Relaxed crystal structures

Cu7Sn2S8 (Amm2), relaxed in r2SCAN:
{"group": "Amm2", "cell": {"a": 7.664, "b": 7.544, "c": 10.984}, "sites": [["Sn", "2a", 0, 0, 0.995], ["Sn", "2b", 0.5, 0, 0.5275], ["Cu", "2a", 0, 0, 0.5088], ["Cu", "2b", 0.5, 0, 0.0062], ["Cu", "8f", 0.2538, 0.2464, 0.2612], ["Cu", "2a", 0, 0, 0.2663], ["S", "4d", 0, 0.2547, 0.1397], ["S", "4c", 0.2657, 0, 0.8748], ["S", "4e", 0.5, 0.2279, 0.1448], ["S", "4c", 0.2464, 0, 0.3894]]}

Cu7Sn2S8 (F-43m), relaxed in r2SCAN:
{"group": "F-43m", "cell": {"a": 10.869}, "sites": [["Sn", "4a", 0, 0, 0], ["Sn", "4b", 0.5, 0.5, 0.5], ["Cu", "4c", 0.25, 0.25, 0.25], ["Cu", "24g", -0.0034, 0.25, 0.25], ["S", "16e", 0.1296, 0.1296, 0.1296], ["S", "16e", 0.6302, 0.6302, 0.6302]]}

Cu3SnS4 (P-43m), relaxed in r2SCAN:
{"group": "P-43m", "cell": {"a": 5.357}, "sites": [["Sn", "1a", 0, 0, 0], ["Cu", "3c", 0, 0.5, 0.5], ["S", "4e", 0.2627, 0.2627, 0.2627]]}

Cu8Sn2S9 (P1), relaxed in r2SCAN:
{"group": "P1", "cell": {"a": 6.556, "b": 11.497, "c": 5.366, "alpha": 76.75, "beta": 66.48, "gamma": 96.3}, "sites": [["Cu", "1a", 0, 0, 0], ["Cu", "1a", 0.4405, 0.1101, 0.2212], ["Cu", "1a", 0.3301, 0.338, 0.6831], ["Cu", "1a", 0.7625, 0.4503, 0.8948], ["Cu", "1a", 0.2104, 0.5582, 0.116], ["Cu", "1a", 0.6515, 0.6686, 0.3482], ["Cu", "1a", 0.5543, 0.8892, 0.7781], ["Cu", "1a", 0.7547, 0.4546, 0.4141], ["Sn", "1a", 0.8909, 0.2126, 0.45], ["Sn", "1a", 0.1146, 0.7872, 0.5402], ["S", "1a", 0.1829, 0.1653, 0.0606], ["S", "1a", 0.5979, 0.2823, 0.3044], ["S", "1a", 0.0559, 0.3962, 0.5353], ["S", "1a", 0.4833, 0.5062, 0.764], ["S", "1a", 0.9316, 0.6125, 0.9827], ["S", "1a", 0.3975, 0.7216, 0.1745], ["S", "1a", 0.814, 0.8394, 0.4091], ["S", "1a", 0.2874, 0.9573, 0.6431], ["S", "1a", 0.7099, 0.0458, 0.891]]}

Cu8Sn2Se2S7 (P1), relaxed in r2SCAN:
{"group": "P1", "cell": {"a": 6.611, "b": 11.605, "c": 5.433, "alpha": 76.81, "beta": 66.69, "gamma": 96.45}, "sites": [["Cu", "1a", 0, 0, 0], ["Cu", "1a", 0.4413, 0.1072, 0.2221], ["Cu", "1a", 0.3282, 0.3278, 0.6841], ["Cu", "1a", 0.7661, 0.4365, 0.9029], ["Cu", "1a", 0.1999, 0.558, 0.1602], ["Cu", "1a", 0.6448, 0.6763, 0.3549], ["Cu", "1a", 0.5531, 0.8909, 0.7789], ["Cu", "1a", 0.7498, 0.4413, 0.4328], ["Sn", "1a", 0.893, 0.2084, 0.4537], ["Sn", "1a", 0.1156, 0.7937, 0.5342], ["S", "1a", 0.1825, 0.1617, 0.0682], ["S", "1a", 0.5985, 0.2767, 0.3126], ["S", "1a", 0.0555, 0.3904, 0.5475], ["Se", "1a", 0.4751, 0.5053, 0.7781], ["Se", "1a", 0.9258, 0.6122, 0.9906], ["S", "1a", 0.3961, 0.7267, 0.1773], ["S", "1a", 0.8126, 0.844, 0.4106], ["S", "1a", 0.2873, 0.9592, 0.6454], ["S", "1a", 0.7104, 0.0456, 0.8934]]}

Cu7Sn2S8 (Pm), relaxed in r2SCAN:
{"group": "Pm", "cell": {"a": 6.639, "b": 7.633, "c": 6.327, "beta": 90.29}, "sites": [["Sn", "1a", 0.836, 0, 0.995], ["Sn", "1b", 0.1655, 0.5, 0.5195], ["Cu", "1a", 0.1467, 0, 0.5187], ["Cu", "1b", 0.8353, 0.5, 0.0034], ["Cu", "2c", 0.3345, 0.252, 1.0018], ["Cu", "2c", 0.6801, 0.272, 0.5157], ["Cu", "1a", 0.5041, 0, 0.4734], ["S", "1a", 0.8339, 0, 0.3859], ["S", "1b", 0.1666, 0.5, 0.9027], ["S", "1a", 0.185, 0, 0.8751], ["S", "1b", 0.828, 0.5, 0.3634], ["S", "2c", 0.3387, 0.2446, 0.3651], ["S", "2c", 0.6587, 0.2629, 0.8741]]}

Cu8Sn2S9 (P1), relaxed in r2SCAN:
{"group": "P1", "cell": {"a": 6.635, "b": 11.482, "c": 5.376, "alpha": 77.4, "beta": 65.83, "gamma": 95.98}, "sites": [["Cu", "1a", 0, 0, 0], ["Cu", "1a", 0.4472, 0.1086, 0.229], ["Cu", "1a", 0.3412, 0.3266, 0.6925], ["Cu", "1a", 0.7867, 0.4508, 0.8815], ["Cu", "1a", 0.2666, 0.6024, -0.0148], ["Cu", "1a", 0.6632, 0.6683, 0.3433], ["Cu", "1a", 0.5527, 0.8884, 0.7803], ["Cu", "1a", 0.3932, 0.4353, 0.2078], ["Sn", "1a", 0.8869, 0.2141, 0.455], ["Sn", "1a", 0.1076, 0.7844, 0.547], ["S", "1a", 0.1846, 0.1589, 0.0757], ["S", "1a", 0.6027, 0.2802, 0.2984], ["S", "1a", 0.055, 0.382, 0.5699], ["S", "1a", 0.5125, 0.4999, 0.7354], ["S", "1a", 0.9354, 0.6123, 0.9829], ["S", "1a", 0.4063, 0.7237, 0.178], ["S", "1a", 0.8176, 0.8401, 0.4062], ["S", "1a", 0.2878, 0.9539, 0.6449], ["S", "1a", 0.7126, 0.044, 0.8885]]}

Cu8Sn2S9 (P1), relaxed in PBEsol:
{"group": "P1", "cell": {"a": 6.589, "b": 11.363, "c": 5.339, "alpha": 77.48, "beta": 65.76, "gamma": 96.18}, "sites": [["Cu", "1a", 0, 0, 0], ["Cu", "1a", 0.4491, 0.1097, 0.2285], ["Cu", "1a", 0.3403, 0.3259, 0.6938], ["Cu", "1a", 0.7863, 0.4507, 0.8841], ["Cu", "1a", 0.2667, 0.6046, 0.9792], ["Cu", "1a", 0.6594, 0.6667, 0.3483], ["Cu", "1a", 0.5525, 0.8883, 0.7811], ["Cu", "1a", 0.3989, 0.4455, 0.2157], ["Sn", "1a", 0.8884, 0.2151, 0.4533], ["Sn", "1a", 0.1072, 0.785, 0.5474], ["S", "1a", 0.1891, 0.1578, 0.0728], ["S", "1a", 0.6001, 0.2823, 0.2972], ["S", "1a", 0.057, 0.3839, 0.5752], ["S", "1a", 0.5118, 0.4988, 0.7395], ["S", "1a", 0.9321, 0.6115, 0.9894], ["S", "1a", 0.4092, 0.7228, 0.1758], ["S", "1a", 0.8141, 0.8408, 0.4051], ["S", "1a", 0.291, 0.9566, 0.6462], ["S", "1a", 0.7121, 0.0427, 0.8931]]}
